Relaxed structures from a DFT study of an interstitial O2 molecule in amorphous In-Zn oxide (In:Zn = 2:1)

They can include metastable forms and reference structures, such as a clean host or a free molecule. Learned potentials proposed many of the starting structures, and made any amorphous part.

A periodic cell (In48O98Zn24, charge -2), relaxed in HSE06:
170
Lattice="13.0828 0 0 0 13.0828 0 0 0 13.0828" pbc="T T T"
O 3.064 6.072 0.001
Zn 1.977 7.73 0.013
In 8.359 7.702 0.025
Zn 9.68 3.75 0.134
O 10.503 1.93 0.412
O 4.931 11.444 0.399
O 0.369 2.971 0.58
O 0.062 7.809 0.601
O 6.005 8.007 0.574
O 5.497 1.247 0.685
O 8.015 12.984 0.742
O 3.116 3.248 0.882
O 11.122 4.958 0.888
O 8.046 9.7 0.917
O 2.336 0.209 1.041
O 10.352 7.887 0.994
O 3.082 9.045 0.953
O 0.231 11.088 1.024
O 8.169 2.997 1.214
O 5.487 5.301 1.343
In 6.071 10.021 1.319
O 10.563 10.686 1.265
O 8.216 6.14 1.443
Zn 4.226 13.027 1.419
Zn 1.788 1.948 1.585
O 1.317 5.245 1.868
In 7.111 1.273 2.01
In 3.475 5.069 2.036
Zn 1.676 11.891 2.12
Zn 10.135 1.589 2.308
In 12.72 3.984 2.272
In 7.231 4.421 2.31
Zn 0.369 6.936 2.278
In 10.198 6.216 2.37
In 5.958 7.144 2.486
In 9.365 9.436 2.629
In 11.942 11.429 2.593
O 3.968 6.904 3.128
In 3.151 8.801 3.113
O 11.24 2.94 3.188
O 5.261 9.807 3.2
O 4.732 0.081 3.296
O 11.045 0.111 3.276
O 2.589 10.776 3.321
O 0.957 2.368 3.363
O 12.213 5.819 3.417
O 7.512 8.243 3.36
O 6.361 2.664 3.503
O 8.596 1.034 3.561
O 8.166 10.973 3.588
O 1.097 8.07 3.67
O 0.442 12.321 3.693
O 3.744 3.879 3.768
O 9.13 4.928 3.761
O 6.516 5.659 3.915
O 9.983 7.717 3.864
O 0.105 9.13 3.851
O 10.8 10.428 4.037
In 12.693 1.039 4.341
Zn 4.675 1.693 4.352
In 4.312 11.429 4.37
In 9.515 12.253 4.502
Zn 2.198 3.139 4.689
In 8.223 6.687 4.669
Zn 1.121 10.763 4.671
Zn 11.343 8.78 4.842
In 7.022 9.757 4.829
In 10.38 3.727 4.907
In 5.04 4.799 5.046
In 7.544 1.937 5.153
In 13.043 6.066 5.334
O 3.457 9.21 5.282
O 11.444 2.03 5.68
O 1.146 4.269 5.826
O 5.742 11.039 5.838
O 3.428 2.143 5.911
O 6.552 7.881 5.883
O 2.932 11.97 5.856
O 5.874 1.1 5.956
O 8.357 13.003 6.237
O 9.001 2.848 6.305
O 6.322 3.808 6.291
O 11.593 4.764 6.266
O 11.739 7.628 6.315
O 0.57 0.849 6.434
In 4.547 7.857 6.361
O 8.593 9.704 6.391
O 10.854 12.248 6.359
O 4.05 5.883 6.462
O 0.606 10.416 6.503
O 8.674 6.121 6.616
O 1.308 6.963 6.58
In 2.577 0.531 7.011
In 12.86 3.004 6.955
In 2.696 10.25 7.046
Zn 12.682 12.073 7.042
In 10.113 1.065 7.142
In 6.265 12.524 7.146
Zn 0.205 8.501 7.151
In 5.165 2.455 7.53
In 2.265 5.364 7.509
In 8.011 8.047 7.496
In 7.937 4.288 7.636
In 9.241 11.268 7.613
In 10.785 6.168 7.671
O 3.757 8.775 8
O 4.522 0.437 8.166
O 11.567 2.008 8.401
O 3.863 3.802 8.534
O 0.957 3.867 8.498
O 7.007 2.583 8.594
O 9.842 4.469 8.667
O 2.503 11.517 8.674
O 7.235 11.546 8.697
O 9.457 7.311 8.841
O 6.498 8.412 8.825
O 0.799 8.956 8.896
O 9.651 12.986 8.85
O 12.375 6.167 9.038
O 12.651 12.166 9.031
O 1.912 1.082 9.1
O 10.177 10.132 9.078
Zn 2.354 2.888 9.439
O 2.594 6.286 9.457
O 7.301 5.209 9.564
In 12.947 1.081 9.725
Zn 10.528 3.068 9.829
In 3.708 8.149 9.928
In 1.005 10.707 9.922
Zn 12.9 4.576 9.979
In 3.435 12.851 9.963
Zn 6.808 6.987 10.139
In 0.6 7.359 10.207
In 6.681 10.008 10.206
Zn 8.184 12.848 10.154
In 4.107 4.936 10.313
Zn 9.162 5.451 10.269
In 10.009 8.466 10.438
In 11.004 11.553 10.357
In 7.193 3.144 10.582
O 12.217 2.958 10.764
O 4.69 9.812 10.787
O 5.001 6.725 10.898
O 2.734 3.547 11.221
O 7.801 8.361 11.178
O 4.544 0.708 11.331
O 7.497 1.223 11.287
O 9.19 3.579 11.265
O 11.98 8.101 11.259
O 2.136 8.578 11.29
O 12.694 10.826 11.445
O 2.312 11.64 11.423
O 5.484 3.837 11.487
O 7.275 11.498 11.5
O 0.305 5.631 11.642
O 9.859 12.71 11.589
O 13.06 0.591 11.691
O 9.721 6.555 11.707
O 10.14 9.968 11.837
Zn 6.196 13.017 12.288
In 3.494 10.262 12.421
Zn 9.018 1.136 12.534
Zn 12.173 2.035 12.549
In 4.314 2.438 12.468
In 11.649 6.525 12.627
Zn 0.723 12.194 12.554
In 1.632 4.471 12.8
Zn 4.969 6.52 12.864
In 8.96 11.303 12.935
In 11.925 9.57 13.001
